Relaxed structures: Fm-3m Au(111) on Fm-3m RbH(100)

12 cells of Au(111) on 5 of RbH(100), with [10-1] along [001]; the film is strained by +2.5% and −1.4% in the plane and −0.8% along its normal. The learned potential PET-MAD placed the film on the substrate, for up to three pairs of terminations. DFT then relaxed up to 6 Å on each side of the interface, with the rest of the substrate held and the rest of the film rigid, and the same atoms of each slab alone.

The interface (Au60H35Rb35), relaxed in r2SCAN+rVV10:
130
Lattice="4.2148 4.2148 0 -12.6445 8.4297 0 0 0 44.8" pbc="T T F"
Rb -4.216 4.213 7.083
Rb -0.001 4.213 7.083
Rb 4.214 4.214 7.083
Rb -8.431 8.428 7.083
Rb -4.216 8.428 7.083
H -2.113 2.103 7.157
H 2.102 2.103 7.157
H -6.328 6.318 7.157
H -2.113 6.318 7.157
H -6.328 10.533 7.157
H -0.002 0.002 10.048
H -4.217 4.217 10.048
H -0.002 4.217 10.048
H -8.432 8.431 10.048
H -4.217 8.431 10.048
Rb -2.098 2.116 10.063
Rb 2.117 2.116 10.063
Rb -6.313 6.33 10.063
Rb -2.098 6.33 10.063
Rb -6.313 10.545 10.063
Rb 0 0 13.043
H -2.107 2.107 13.043
H 2.107 2.107 13.043
Rb -4.215 4.215 13.043
Rb 0 4.215 13.043
H -6.322 6.322 13.043
H -2.107 6.322 13.043
Rb -8.43 8.43 13.043
Rb -4.215 8.43 13.043
H -6.322 10.537 13.043
H 0 0 16.023
Rb -2.107 2.107 16.023
Rb 2.107 2.107 16.023
H -4.215 4.215 16.023
H 0 4.215 16.023
Rb -6.322 6.322 16.023
Rb -2.107 6.322 16.023
H -8.43 8.43 16.023
H -4.215 8.43 16.023
Rb -6.322 10.537 16.023
Rb 0 0 19.003
H -2.107 2.107 19.003
H 2.107 2.107 19.003
Rb -4.215 4.215 19.003
Rb 0 4.215 19.003
H -6.322 6.322 19.003
H -2.107 6.322 19.003
Rb -8.43 8.43 19.003
Rb -4.215 8.43 19.003
H -6.322 10.537 19.003
Rb -2.113 2.109 21.902
Rb 2.11 2.115 21.931
Rb -6.292 6.304 21.922
Rb -2.125 6.349 21.927
Rb -6.319 10.533 21.904
H 0.004 0.005 22.035
H -4.149 4.158 21.968
H 0.007 4.21 22.02
H -8.438 8.439 22.017
H -4.268 8.495 21.965
H -6.398 6.434 24.649
H 2.112 2.13 24.668
H -2.009 6.258 24.656
Rb -4.359 4.388 25.107
Rb -4.051 8.302 25.101
Rb 0.003 0.022 25.16
Rb -0.002 4.248 25.171
Rb -8.413 8.441 25.166
H -6.487 10.77 26.34
H -1.911 1.992 26.354
Au -1.712 1.809 27.99
Au -6.582 10.904 27.991
Au -2.408 4.656 28.229
Au -5.202 5.309 28.248
Au -7.964 6.011 28.228
Au -0.341 6.726 28.237
Au -3.111 7.428 28.243
Au -5.908 8.071 28.227
Au -11.496 9.556 28.24
Au 0.413 3.906 28.348
Au -9.452 11.599 28.252
Au -8.709 8.812 28.351
Au -0.544 0.654 30.522
Au -1.237 3.401 30.595
Au -4.025 4.134 30.615
Au -6.841 4.822 30.633
Au 0.924 5.56 30.598
Au -1.896 6.219 30.641
Au -4.713 6.949 30.633
Au -7.531 7.637 30.644
Au -10.386 8.3 30.592
Au -5.44 9.763 30.554
Au -8.194 10.487 30.598
Au 1.613 2.707 30.663
Au -0.004 2.239 32.947
Au -2.813 2.942 32.947
Au 2.104 4.347 32.947
Au -0.706 5.049 32.947
Au -3.516 5.752 32.947
Au -6.326 6.454 32.947
Au -9.136 7.157 32.947
Au -1.408 7.859 32.947
Au -4.218 8.562 32.947
Au -7.028 9.264 32.947
Au -9.838 9.967 32.947
Au -7.731 12.074 32.947
Au -1.634 1.76 35.297
Au 0.473 3.867 35.297
Au -2.337 4.57 35.297
Au -5.146 5.272 35.297
Au -7.956 5.975 35.297
Au -0.229 6.677 35.297
Au -3.039 7.38 35.297
Au -5.849 8.082 35.297
Au -8.659 8.785 35.297
Au -11.469 9.487 35.297
Au -6.552 10.892 35.297
Au -9.361 11.594 35.297
Au -0.455 0.585 37.7
Au 1.652 2.692 37.7
Au -1.158 3.394 37.7
Au -3.968 4.097 37.7
Au -6.778 4.799 37.7
Au 0.95 5.502 37.7
Au -1.86 6.204 37.7
Au -4.67 6.907 37.7
Au -7.48 7.609 37.7
Au -10.29 8.312 37.7
Au -5.373 9.717 37.7
Au -8.182 10.419 37.7

The strained slab of Fm-3m Au(111) alone (Au60), relaxed in r2SCAN+rVV10:
60
Lattice="4.2148 4.2148 0 -12.6445 8.4297 0 0 0 23.04" pbc="T T F"
Au 1.099 1.12 6.815
Au -1.709 1.822 6.814
Au 3.206 3.226 6.815
Au 0.397 3.931 6.814
Au -2.411 4.633 6.815
Au -5.221 5.335 6.814
Au -8.032 6.037 6.815
Au -0.304 6.741 6.814
Au -3.115 7.443 6.814
Au -5.925 8.143 6.815
Au -8.735 8.846 6.815
Au -6.628 10.954 6.816
Au -0.521 0.624 9.189
Au 1.585 2.732 9.189
Au -1.224 3.435 9.189
Au -4.033 4.137 9.188
Au -6.843 4.839 9.188
Au 0.884 5.542 9.188
Au -1.925 6.245 9.188
Au -4.735 6.946 9.189
Au -7.545 7.649 9.189
Au -10.356 8.352 9.189
Au -5.437 9.756 9.189
Au -8.248 10.459 9.189
Au -0.026 2.238 11.524
Au -2.836 2.94 11.524
Au 2.081 4.345 11.524
Au -0.728 5.048 11.524
Au -3.538 5.75 11.524
Au -6.348 6.453 11.524
Au -9.158 7.155 11.524
Au -1.431 7.858 11.524
Au -4.241 8.56 11.524
Au -7.051 9.263 11.524
Au -9.861 9.965 11.524
Au -7.753 12.073 11.524
Au -1.657 1.758 13.873
Au 0.451 3.866 13.873
Au -2.359 4.568 13.873
Au -5.169 5.271 13.873
Au -7.979 5.973 13.873
Au -0.252 6.676 13.873
Au -3.062 7.378 13.873
Au -5.872 8.081 13.873
Au -8.681 8.783 13.873
Au -11.491 9.486 13.873
Au -6.574 10.891 13.873
Au -9.384 11.593 13.873
Au -0.478 0.583 16.277
Au 1.63 2.691 16.277
Au -1.18 3.393 16.277
Au -3.99 4.096 16.277
Au -6.8 4.798 16.277
Au 0.927 5.5 16.277
Au -1.883 6.203 16.277
Au -4.693 6.905 16.277
Au -7.503 7.608 16.277
Au -10.312 8.31 16.277
Au -5.395 9.715 16.277
Au -8.205 10.418 16.277
